Relaxed structures: Pm-3m ZrRu(110) on Pmc21 AlGaN2(100) [wurtzite (11-20)]

6 cells of ZrRu(110) on 3 of AlGaN2(100), with [1-11] along [010]; the film is strained by −3.6% and −4.3% in the plane and +3.5% along its normal. The learned potential PET-MAD placed the film on the substrate, for up to three pairs of terminations. DFT then relaxed up to 6 Å on each side of the interface, with the rest of the substrate held and the rest of the film rigid, and the same atoms of each slab alone.

The interface (36 Al, 36 Ga, 72 N, 30 Ru and 30 Zr atoms), relaxed in r2SCAN+rVV10:
204
Lattice="0 5.4351 0 -15.2632 0 0 0 0 43.2" pbc="T T F"
N -12.029 1.844 7.097
N -6.941 1.844 7.097
N -1.853 1.844 7.097
N -14.574 3.591 7.098
N -9.486 3.591 7.098
N -4.398 3.591 7.098
Al -10.269 1.993 7.309
Al -5.181 1.993 7.309
Al -0.094 1.993 7.309
Al -12.814 3.441 7.312
Al -7.726 3.441 7.312
Al -2.639 3.441 7.312
Ga -12.71 0.9 8.614
Ga -7.622 0.9 8.614
Ga -2.534 0.9 8.614
Ga -15.253 4.534 8.615
Ga -10.166 4.534 8.615
Ga -5.078 4.534 8.615
N -14.666 0.937 8.665
N -9.578 0.937 8.665
N -4.49 0.937 8.665
N -12.123 4.497 8.667
N -7.035 4.497 8.667
N -1.947 4.497 8.667
N -12.069 1.841 10.231
N -6.981 1.841 10.231
N -1.893 1.841 10.231
N -14.613 3.593 10.231
N -9.526 3.593 10.231
N -4.438 3.593 10.231
Al -15.261 1.819 10.256
Al -10.173 1.819 10.256
Al -5.085 1.819 10.256
Al -12.718 3.615 10.257
Al -7.63 3.615 10.257
Al -2.542 3.615 10.257
N -14.675 0.94 11.809
Ga -12.716 0.913 11.806
N -9.587 0.94 11.809
Ga -7.629 0.913 11.806
N -4.5 0.94 11.809
Ga -2.541 0.913 11.806
Ga -15.26 4.521 11.806
N -12.131 4.494 11.809
Ga -10.172 4.521 11.806
N -7.043 4.494 11.809
Ga -5.084 4.521 11.806
N -1.956 4.494 11.809
Al -10.176 1.816 13.374
Al -5.088 1.816 13.374
Al 0 1.816 13.374
N -12.064 1.854 13.374
N -6.976 1.854 13.374
N -1.889 1.854 13.374
N -14.608 3.581 13.374
Al -12.72 3.619 13.374
N -9.52 3.581 13.374
Al -7.632 3.619 13.374
N -4.433 3.581 13.374
Al -2.544 3.619 13.374
N -14.683 0.944 14.945
Ga -12.722 0.915 14.945
N -9.595 0.944 14.945
Ga -7.634 0.915 14.945
N -4.507 0.944 14.945
Ga -2.546 0.915 14.945
N -12.139 4.491 14.945
Ga -10.178 4.52 14.945
N -7.051 4.491 14.945
Ga -5.09 4.52 14.945
N -1.963 4.491 14.945
Ga -0.002 4.52 14.945
Al -10.176 1.816 16.516
Al -5.088 1.816 16.516
Al 0 1.816 16.516
N -12.064 1.854 16.516
N -6.976 1.854 16.516
N -1.889 1.854 16.516
N -14.608 3.581 16.516
Al -12.72 3.619 16.516
N -9.52 3.581 16.516
Al -7.632 3.619 16.516
N -4.433 3.581 16.516
Al -2.544 3.619 16.516
N -14.683 0.944 18.086
Ga -12.722 0.915 18.086
N -9.595 0.944 18.086
Ga -7.634 0.915 18.086
N -4.507 0.944 18.086
Ga -2.546 0.915 18.086
N -12.139 4.491 18.086
Ga -10.178 4.52 18.086
N -7.051 4.491 18.086
Ga -5.09 4.52 18.086
N -1.963 4.491 18.086
Ga -0.002 4.52 18.086
Al -10.186 1.841 19.637
N -12.075 1.862 19.642
N -6.958 1.875 19.625
Al -12.742 3.621 19.642
N -9.516 3.601 19.648
Al -7.626 3.634 19.649
Al -5.069 1.803 19.677
N -1.903 1.823 19.69
Al -0.01 1.802 19.663
N -14.634 3.576 19.661
N -4.42 3.572 19.657
Al -2.53 3.606 19.689
N -14.703 0.918 21.216
Ga -12.746 0.925 21.213
N -9.578 0.985 21.197
Ga -7.625 0.959 21.174
N -12.149 4.52 21.173
Ga -5.069 4.483 21.228
Ga -10.203 4.58 21.179
N -7.025 4.553 21.188
N -4.489 0.901 21.267
Ga -2.534 0.87 21.275
N -1.969 4.436 21.318
Ga -0.005 4.492 21.265
N -12.041 1.905 22.718
Al -10.183 1.912 22.729
N -6.926 1.984 22.671
N -9.502 3.657 22.725
Al -7.65 3.732 22.749
Al -15.236 1.749 22.834
N -14.596 3.521 22.795
N -4.425 3.496 22.804
Al -12.705 3.651 22.76
Al -5.069 1.728 22.874
N -1.895 1.769 22.903
Al -2.537 3.554 22.934
Ga -7.664 1.199 24.201
N -11.995 4.578 24.182
N -14.555 0.816 24.257
N -9.561 1.134 24.306
Ga -5.325 4.322 24.265
Ga -10.061 4.653 24.279
N -7.179 4.708 24.303
Ga -2.585 0.789 24.445
Ga -12.548 1.03 24.354
N -4.564 0.716 24.494
Ga -15.086 4.36 24.477
N -1.964 4.309 24.6
Zr -9.459 2.289 26.221
Zr -1.61 2.793 26.318
Ru -6.765 3.319 26.323
Zr -12.012 4.283 26.279
Zr -14.429 0.942 26.363
Zr -6.627 0.605 26.536
Ru -4.097 1.794 26.48
Zr -4.034 4.424 26.577
Ru -1.594 0.058 26.661
Ru -9.309 5.052 26.677
Ru -11.899 1.641 26.772
Ru -14.469 3.599 26.811
Ru -8.004 1.552 28.816
Zr -5.481 2.53 28.827
Zr -8.043 4.239 28.82
Zr -10.569 0.65 28.862
Zr -2.919 0.81 28.874
Ru -0.411 1.688 28.946
Zr -13.098 2.544 28.938
Ru -10.553 3.378 28.926
Ru -2.933 3.484 28.884
Zr -0.387 4.411 28.943
Ru -5.477 5.224 28.883
Ru -13.114 5.263 28.991
Zr -14.384 0.721 31.265
Zr -6.752 0.721 31.265
Ru -11.84 1.627 31.265
Ru -4.208 1.627 31.265
Zr -9.296 2.533 31.265
Zr -1.664 2.533 31.265
Ru -14.384 3.438 31.265
Ru -6.752 3.438 31.265
Zr -11.84 4.344 31.265
Zr -4.208 4.344 31.265
Ru -9.296 5.25 31.265
Ru -1.664 5.25 31.265
Zr -10.566 0.722 33.683
Zr -2.934 0.722 33.683
Ru -8.024 1.627 33.654
Ru -0.392 1.627 33.654
Zr -13.11 2.533 33.683
Zr -5.478 2.533 33.683
Ru -10.568 3.439 33.654
Ru -2.936 3.439 33.654
Zr -8.022 4.345 33.683
Zr -0.391 4.345 33.683
Ru -13.111 5.251 33.654
Ru -5.48 5.251 33.654
Ru -11.839 1.626 35.82
Ru -4.207 1.626 35.82
Ru -14.383 3.437 35.82
Ru -6.751 3.437 35.82
Ru -9.295 5.249 35.82
Ru -1.664 5.249 35.82
Zr -14.381 0.725 36.127
Zr -6.749 0.725 36.127
Zr -9.293 2.536 36.127
Zr -1.661 2.536 36.127
Zr -11.837 4.348 36.127
Zr -4.205 4.348 36.127

The strained slab of Pm-3m ZrRu(110) alone (30 Ru and 30 Zr atoms), relaxed in r2SCAN+rVV10:
60
Lattice="0 5.4351 0 -15.2632 0 0 0 0 23.04" pbc="T T F"
Zr -14.348 0.733 6.678
Zr -6.717 0.733 6.678
Zr -9.261 2.545 6.678
Zr -1.629 2.545 6.678
Zr -11.804 4.356 6.678
Zr -4.173 4.356 6.678
Ru -11.805 1.637 6.963
Ru -4.174 1.637 6.963
Ru -14.349 3.449 6.963
Ru -6.718 3.449 6.963
Ru -9.261 5.261 6.963
Ru -1.63 5.261 6.963
Zr -10.533 0.732 9.123
Zr -2.901 0.732 9.123
Zr -13.076 2.544 9.123
Zr -5.445 2.544 9.123
Zr -7.989 4.356 9.123
Zr -0.357 4.356 9.123
Ru -7.989 1.638 9.156
Ru -0.357 1.638 9.156
Ru -10.532 3.45 9.156
Ru -2.901 3.45 9.156
Ru -13.076 5.262 9.156
Ru -5.445 5.262 9.156
Zr -14.348 0.732 11.519
Zr -6.717 0.732 11.519
Ru -11.804 1.638 11.519
Ru -4.173 1.638 11.519
Zr -9.261 2.544 11.519
Zr -1.629 2.544 11.519
Ru -14.348 3.45 11.519
Ru -6.717 3.45 11.519
Zr -11.804 4.355 11.519
Zr -4.173 4.355 11.519
Ru -9.261 5.261 11.519
Ru -1.629 5.261 11.519
Zr -10.53 0.733 13.936
Zr -2.899 0.733 13.936
Ru -7.988 1.638 13.907
Ru -0.357 1.638 13.907
Zr -13.074 2.544 13.936
Zr -5.443 2.544 13.936
Ru -10.532 3.45 13.907
Ru -2.901 3.45 13.907
Zr -7.987 4.356 13.936
Zr -0.355 4.356 13.936
Ru -13.076 5.262 13.907
Ru -5.444 5.262 13.907
Ru -11.804 1.637 16.073
Ru -4.172 1.637 16.073
Ru -14.348 3.449 16.073
Ru -6.716 3.449 16.073
Ru -9.26 5.26 16.073
Ru -1.628 5.26 16.073
Zr -14.345 0.736 16.38
Zr -6.714 0.736 16.38
Zr -9.258 2.547 16.38
Zr -1.626 2.547 16.38
Zr -11.802 4.359 16.38
Zr -4.17 4.359 16.38

The interface (36 Al, 36 Ga, 72 N, 30 Ru and 30 Zr atoms), relaxed in r2SCAN+rVV10:
204
Lattice="0 5.4351 0 -15.2632 0 0 0 0 43.2" pbc="T T F"
N -14.648 0.947 7.113
N -9.56 0.947 7.113
N -4.472 0.947 7.113
N -12.105 4.485 7.113
N -7.017 4.485 7.113
N -1.93 4.485 7.113
Ga -12.839 0.736 7.293
Ga -7.752 0.736 7.293
Ga -2.664 0.736 7.293
Ga -10.296 4.695 7.293
Ga -5.208 4.695 7.293
Ga -0.12 4.695 7.293
Al -15.259 1.836 8.621
N -12.06 1.845 8.646
Al -10.171 1.836 8.621
N -6.972 1.845 8.646
Al -5.084 1.836 8.621
N -1.884 1.845 8.646
N -14.607 3.588 8.646
Al -12.718 3.597 8.62
N -9.519 3.588 8.646
Al -7.631 3.597 8.62
N -4.431 3.588 8.646
Al -2.543 3.597 8.62
Ga -12.723 0.906 10.246
Ga -7.635 0.906 10.246
Ga -2.547 0.906 10.246
N -14.685 0.953 10.223
N -9.597 0.953 10.223
N -4.509 0.953 10.223
N -12.142 4.481 10.222
Ga -10.18 4.528 10.246
N -7.054 4.481 10.222
Ga -5.092 4.528 10.246
N -1.966 4.481 10.222
Ga -0.004 4.528 10.246
N -12.069 1.85 11.796
Al -10.177 1.818 11.797
N -6.981 1.85 11.796
Al -5.09 1.818 11.797
N -1.894 1.85 11.796
Al -0.002 1.818 11.797
N -14.614 3.585 11.796
Al -12.722 3.617 11.797
N -9.526 3.585 11.796
Al -7.634 3.617 11.797
N -4.438 3.585 11.796
Al -2.546 3.617 11.797
N -14.683 0.944 13.365
Ga -12.722 0.915 13.365
N -9.595 0.944 13.365
Ga -7.634 0.915 13.365
N -4.507 0.944 13.365
Ga -2.546 0.915 13.365
N -12.139 4.491 13.365
Ga -10.178 4.52 13.365
N -7.051 4.491 13.365
Ga -5.09 4.52 13.365
N -1.963 4.491 13.365
Ga -0.002 4.52 13.365
Al -10.176 1.816 14.936
Al -5.088 1.816 14.936
Al 0 1.816 14.936
N -12.064 1.854 14.936
N -6.976 1.854 14.936
N -1.889 1.854 14.936
N -14.608 3.581 14.936
Al -12.72 3.619 14.936
N -9.52 3.581 14.936
Al -7.632 3.619 14.936
N -4.433 3.581 14.936
Al -2.544 3.619 14.936
N -14.683 0.944 16.506
Ga -12.722 0.915 16.506
N -9.595 0.944 16.506
Ga -7.634 0.915 16.506
N -4.507 0.944 16.506
Ga -2.546 0.915 16.506
N -12.139 4.491 16.506
Ga -10.178 4.52 16.506
N -7.051 4.491 16.506
Ga -5.09 4.52 16.506
N -1.963 4.491 16.506
Ga -0.002 4.52 16.506
Al -10.176 1.816 18.077
Al -5.088 1.816 18.077
Al 0 1.816 18.077
N -12.064 1.854 18.077
N -6.976 1.854 18.077
N -1.889 1.854 18.077
N -14.608 3.581 18.077
Al -12.72 3.619 18.077
N -9.52 3.581 18.077
Al -7.632 3.619 18.077
N -4.433 3.581 18.077
Al -2.544 3.619 18.077
Ga -12.739 0.926 19.64
Ga -7.625 0.923 19.639
N -4.488 0.924 19.642
N -9.58 0.958 19.638
N -12.142 4.513 19.627
Ga -10.188 4.546 19.626
N -7.022 4.514 19.611
N -14.699 0.936 19.652
Ga -2.528 0.902 19.674
Ga -5.064 4.502 19.672
N -1.969 4.466 19.679
Ga -0.007 4.508 19.656
Al -5.064 1.773 21.212
Al -0.001 1.792 21.249
N -12.069 1.886 21.175
Al -10.186 1.878 21.17
N -6.95 1.891 21.189
N -14.63 3.569 21.217
Al -12.739 3.64 21.193
N -9.502 3.635 21.195
Al -7.612 3.652 21.152
N -1.901 1.792 21.304
N -4.414 3.539 21.267
Al -2.524 3.576 21.267
N -9.551 1.026 22.723
N -12.107 4.572 22.699
Ga -10.193 4.639 22.721
N -6.992 4.589 22.663
N -4.503 0.84 22.783
N -14.668 0.896 22.79
Ga -12.713 0.965 22.777
Ga -7.637 0.989 22.754
Ga -15.236 4.476 22.846
Ga -2.541 0.843 22.916
Ga -5.057 4.413 22.888
N -1.967 4.411 22.89
Al -7.691 3.771 24.128
N -11.931 1.943 24.2
Al -10.09 2.009 24.227
Al -5.29 1.642 24.254
N -7.077 2.012 24.332
N -14.47 3.497 24.267
Al -12.576 3.702 24.288
N -9.496 3.8 24.322
Al -15.136 1.733 24.422
Al -2.578 3.461 24.42
N -4.475 3.342 24.549
N -1.828 1.69 24.557
Zr -9.442 5.051 26.239
Zr -1.617 0.133 26.34
Ru -6.787 0.663 26.347
Zr -12.004 1.594 26.318
Zr -14.416 3.717 26.396
Ru -4.07 4.592 26.459
Zr -4.06 1.797 26.647
Zr -6.616 3.414 26.571
Ru -9.32 2.368 26.658
Ru -1.59 2.83 26.663
Ru -14.464 0.939 26.799
Ru -11.901 4.378 26.761
Zr -8.041 1.585 28.824
Ru -7.999 4.336 28.826
Zr -5.475 5.316 28.849
Ru -10.549 0.719 28.925
Ru -2.928 0.831 28.904
Zr -0.382 1.754 28.948
Ru -5.475 2.578 28.914
Zr -10.562 3.428 28.872
Zr -2.912 3.597 28.898
Zr -13.093 5.319 28.944
Ru -13.11 2.603 28.998
Ru -0.408 4.465 28.955
Ru -14.379 0.784 31.278
Ru -6.747 0.784 31.278
Zr -11.835 1.69 31.278
Zr -4.203 1.69 31.278
Ru -9.291 2.595 31.278
Ru -1.659 2.595 31.278
Zr -14.379 3.501 31.278
Zr -6.747 3.501 31.278
Ru -11.835 4.407 31.278
Ru -4.203 4.407 31.278
Zr -9.291 5.313 31.278
Zr -1.659 5.313 31.278
Ru -10.562 0.784 33.666
Ru -2.931 0.784 33.666
Zr -8.017 1.69 33.696
Zr -0.385 1.69 33.696
Ru -13.106 2.596 33.666
Ru -5.475 2.596 33.666
Zr -10.561 3.502 33.696
Zr -2.929 3.502 33.696
Ru -8.019 4.408 33.666
Ru -0.387 4.408 33.666
Zr -13.105 5.314 33.696
Zr -5.473 5.314 33.696
Ru -14.378 0.783 35.833
Ru -6.746 0.783 35.833
Ru -9.29 2.595 35.833
Ru -1.658 2.595 35.833
Ru -11.834 4.406 35.833
Ru -4.202 4.406 35.833
Zr -11.832 1.693 36.14
Zr -4.2 1.693 36.14
Zr -14.376 3.505 36.14
Zr -6.744 3.505 36.14
Zr -9.288 5.317 36.14
Zr -1.656 5.317 36.14
